Relaxed structures from a DFT study of Si at the Σ5 (310)[001] symmetric tilt grain boundary in fcc Cu

They can include metastable forms and reference structures, such as a clean host or a free molecule. Learned potentials proposed many of the starting structures, and made any amorphous part.

A bicrystal and its third vector (Cu159Si), relaxed in r2SCAN:
160
Lattice="7.1513 5.6536 -0.0001 -7.1513 5.6536 -0.0001 0 -0.0002 23.1598" pbc="T T T"
Cu 0.891 0.91 -0.001
Cu -4.468 4.727 0
Cu -0.891 4.727 -0.001
Cu 2.686 4.727 -0.001
Cu -2.682 6.563 -0.001
Cu 0.9 6.563 -0.001
Cu 4.478 6.564 -0.001
Cu -0.891 10.376 0
Cu -2.677 3.144 1.143
Cu 0.894 3.144 1.143
Cu -2.681 8.797 1.143
Cu 0.899 8.797 1.143
Cu -0.891 7.072 1.549
Cu -0.891 1.418 1.559
Cu -4.47 7.071 1.551
Cu 2.688 7.071 1.551
Cu -6.253 5.369 2.091
Cu -2.678 5.369 2.09
Cu 0.896 5.369 2.09
Cu 4.471 5.369 2.091
Cu -4.465 3.707 2.691
Cu -0.891 3.708 2.696
Cu 2.683 3.707 2.692
Cu -0.891 9.362 2.69
Cu 0.896 1.967 3.279
Cu -2.68 7.619 3.274
Cu 0.898 7.619 3.274
Cu 4.474 7.621 3.279
Cu -4.467 5.943 3.809
Cu -0.891 5.945 3.807
Cu 2.685 5.943 3.809
Cu 6.26 5.942 3.811
Cu -2.68 4.25 4.371
Cu 0.897 4.25 4.371
Cu 4.472 4.249 4.37
Cu 0.897 9.902 4.37
Cu 2.685 2.549 4.949
Cu -0.891 8.203 4.948
Cu 2.685 8.202 4.949
Cu -0.891 2.548 4.956
Cu 0.895 0.845 5.515
Cu -2.68 6.5 5.512
Cu 0.898 6.5 5.512
Cu 4.474 6.499 5.515
Cu -4.469 4.812 6.064
Cu -0.891 4.813 6.06
Cu 2.688 4.812 6.064
Cu -0.891 10.465 6.064
Cu -2.683 3.112 6.63
Cu 0.901 3.112 6.63
Cu -2.681 8.762 6.628
Cu 0.899 8.762 6.628
Cu -0.891 1.403 7.213
Cu -4.471 7.063 7.204
Cu -0.891 7.063 7.205
Cu 2.689 7.063 7.204
Cu -6.258 5.364 7.777
Cu -2.683 5.373 7.763
Cu 0.901 5.373 7.763
Cu 4.476 5.364 7.777
Cu -4.475 3.695 8.31
Cu -0.891 3.698 8.289
Cu 2.693 3.694 8.31
Cu -0.891 9.338 8.293
Cu 0.888 1.949 8.881
Cu -2.687 7.605 8.887
Cu 0.904 7.605 8.887
Cu 4.481 7.602 8.88
Cu -4.474 5.942 9.484
Cu 2.692 5.942 9.484
Cu 6.26 5.938 9.525
Cu -0.891 5.953 9.48
Cu -2.671 4.249 10.009
Cu 0.889 4.249 10.008
Cu 4.475 4.237 10.069
Cu 0.894 9.89 10.069
Cu -0.891 2.545 10.431
Cu 2.664 2.509 10.436
Cu -0.891 8.173 10.436
Cu 2.706 8.163 10.436
Cu 0.867 0.902 11.58
Cu -4.426 4.754 11.579
Cu -0.891 4.774 11.579
Cu 2.644 4.754 11.579
Cu -2.684 6.602 11.577
Cu 0.901 6.602 11.576
Cu 4.501 6.555 11.58
Si -0.891 10.395 11.579
Cu -0.891 2.545 12.727
Cu 2.664 2.508 12.722
Cu -0.891 8.172 12.722
Cu 2.706 8.162 12.722
Cu -2.671 4.249 13.149
Cu 0.889 4.248 13.15
Cu 4.476 4.236 13.089
Cu 0.894 9.89 13.089
Cu 6.26 5.938 13.633
Cu -4.474 5.941 13.674
Cu 2.693 5.941 13.674
Cu -0.891 5.952 13.679
Cu 0.889 1.948 14.277
Cu -2.686 7.605 14.271
Cu 0.905 7.605 14.271
Cu 4.481 7.602 14.277
Cu -4.475 3.694 14.848
Cu 2.693 3.694 14.848
Cu -0.891 3.698 14.87
Cu -0.891 9.338 14.865
Cu -6.258 5.364 15.382
Cu -2.683 5.372 15.395
Cu 0.902 5.372 15.395
Cu 4.477 5.364 15.381
Cu -0.891 1.403 15.945
Cu -4.471 7.063 15.954
Cu -0.891 7.062 15.953
Cu 2.689 7.063 15.954
Cu -2.683 3.111 16.528
Cu 0.901 3.111 16.528
Cu -2.681 8.762 16.53
Cu 0.899 8.762 16.53
Cu -4.47 4.812 17.094
Cu -0.891 4.813 17.098
Cu 2.688 4.812 17.094
Cu -0.891 10.465 17.094
Cu 0.896 0.845 17.643
Cu -2.68 6.5 17.646
Cu 0.898 6.5 17.646
Cu 4.474 6.498 17.643
Cu -0.891 2.548 18.202
Cu 2.684 2.548 18.21
Cu -0.891 8.202 18.21
Cu 2.685 8.202 18.209
Cu -2.68 4.249 18.787
Cu 0.898 4.249 18.787
Cu 4.472 4.248 18.788
Cu 0.897 9.902 18.788
Cu -4.467 5.943 19.349
Cu 2.685 5.943 19.349
Cu 6.26 5.941 19.347
Cu -0.891 5.944 19.351
Cu 0.896 1.967 19.879
Cu -2.68 7.619 19.884
Cu 0.898 7.619 19.884
Cu 4.474 7.62 19.879
Cu -4.465 3.707 20.467
Cu -0.891 3.707 20.463
Cu 2.683 3.707 20.467
Cu -0.891 9.361 20.468
Cu -6.253 5.369 21.067
Cu -2.678 5.369 21.069
Cu 0.896 5.369 21.068
Cu 4.472 5.369 21.067
Cu -0.891 1.417 21.599
Cu -4.469 7.071 21.607
Cu -0.891 7.071 21.609
Cu 2.688 7.071 21.607
Cu -2.677 3.144 22.015
Cu 0.895 3.144 22.015
Cu -2.681 8.797 22.015
Cu 0.899 8.797 22.015

A bicrystal and its third vector (Cu79Si), relaxed in r2SCAN:
80
Lattice="3.5757 5.6536 0 -3.5757 5.6536 0 0.0001 0 23.1586" pbc="T T T"
Cu -0.893 4.723 0.002
Cu 2.684 4.724 0
Cu -2.676 6.561 0.001
Cu 0.892 6.561 0.001
Cu 0.895 3.142 1.145
Cu 0.896 8.795 1.145
Cu -0.892 1.415 1.549
Cu -0.892 7.071 1.556
Cu -2.679 5.366 2.09
Cu 0.894 5.366 2.09
Cu -0.892 3.704 2.692
Cu -0.892 9.36 2.694
Cu 0.894 1.963 3.278
Cu 0.897 7.617 3.278
Cu -0.892 5.941 3.808
Cu 2.683 5.941 3.807
Cu -2.679 4.247 4.371
Cu 0.894 4.247 4.371
Cu -0.892 2.546 4.952
Cu -0.893 8.2 4.951
Cu -2.681 6.497 5.513
Cu 0.896 6.497 5.513
Cu -0.892 4.811 6.063
Cu 2.683 4.81 6.06
Cu 0.89 3.108 6.628
Cu 0.9 8.762 6.628
Cu -0.893 7.058 7.199
Cu 2.683 7.057 7.211
Cu -2.685 5.364 7.772
Cu 0.9 5.364 7.772
Cu -0.893 3.701 8.308
Cu -0.893 9.332 8.287
Cu 0.892 1.947 8.879
Cu 0.898 7.601 8.879
Cu -0.892 5.943 9.475
Cu 2.683 5.941 9.523
Cu 0.911 4.242 10.054
Cu 0.879 9.896 10.054
Cu -0.893 2.541 10.431
Cu -0.893 8.156 10.438
Si 2.683 4.736 11.58
Cu -0.892 4.778 11.58
Cu -2.723 6.561 11.58
Cu 0.937 6.564 11.581
Cu -0.892 2.54 12.73
Cu -0.893 8.155 12.722
Cu 0.912 4.242 13.107
Cu 0.879 9.895 13.106
Cu 2.684 5.941 13.638
Cu -0.892 5.942 13.686
Cu 0.892 1.947 14.282
Cu 0.899 7.6 14.281
Cu -0.892 3.701 14.852
Cu -0.892 9.332 14.873
Cu -2.685 5.364 15.389
Cu 0.901 5.364 15.389
Cu 2.684 7.057 15.95
Cu -0.892 7.057 15.962
Cu 0.891 3.108 16.533
Cu 0.901 8.761 16.533
Cu -0.892 4.81 17.097
Cu 2.684 4.81 17.101
Cu -2.68 6.496 17.648
Cu 0.897 6.496 17.648
Cu -0.892 2.545 18.209
Cu -0.892 8.2 18.21
Cu -2.678 4.246 18.79
Cu 0.895 4.246 18.79
Cu -0.892 5.94 19.353
Cu 2.684 5.941 19.354
Cu 0.895 1.963 19.882
Cu 0.898 7.617 19.883
Cu -0.892 3.703 20.468
Cu -0.892 9.36 20.467
Cu -2.678 5.366 21.07
Cu 0.895 5.366 21.07
Cu -0.892 1.415 21.612
Cu -0.892 7.071 21.604
Cu 0.895 3.142 22.016
Cu 0.897 8.795 22.016

A bicrystal and its third vector (Cu39Si), relaxed in r2SCAN:
40
Lattice="3.5757 0 0 0 5.6536 0.0001 -0.0001 0.0005 23.2259" pbc="T T T"
Cu 0.894 0.899 0
Cu 2.682 4.709 0
Cu 0.894 3.133 1.145
Cu 2.682 1.408 1.559
Cu 0.894 5.36 2.096
Cu 2.682 3.697 2.703
Cu 0.894 1.96 3.287
Cu 2.682 0.284 3.821
Cu 0.894 4.245 4.385
Cu 2.682 2.546 4.969
Cu 0.894 0.845 5.532
Cu 2.682 4.814 6.079
Cu 0.894 3.112 6.648
Cu 2.682 1.403 7.232
Cu 0.894 5.368 7.798
Cu 2.682 3.697 8.316
Cu 0.894 1.952 8.904
Cu 2.682 0.294 9.551
Cu 0.894 4.258 10.11
Cu 2.682 2.549 10.463
Cu 0.894 0.898 11.612
Si 2.682 4.768 11.613
Cu 2.682 2.549 12.762
Cu 0.895 4.258 13.115
Cu 2.682 0.295 13.674
Cu 0.895 1.953 14.321
Cu 2.683 3.698 14.909
Cu 0.895 5.368 15.427
Cu 2.683 1.404 15.993
Cu 0.895 3.113 16.577
Cu 2.683 4.815 17.146
Cu 0.895 0.846 17.694
Cu 2.683 2.546 18.256
Cu 0.895 4.246 18.84
Cu 2.682 0.285 19.404
Cu 0.895 1.961 19.938
Cu 2.682 3.698 20.523
Cu 0.895 5.361 21.129
Cu 2.682 1.41 21.666
Cu 0.895 3.134 22.08
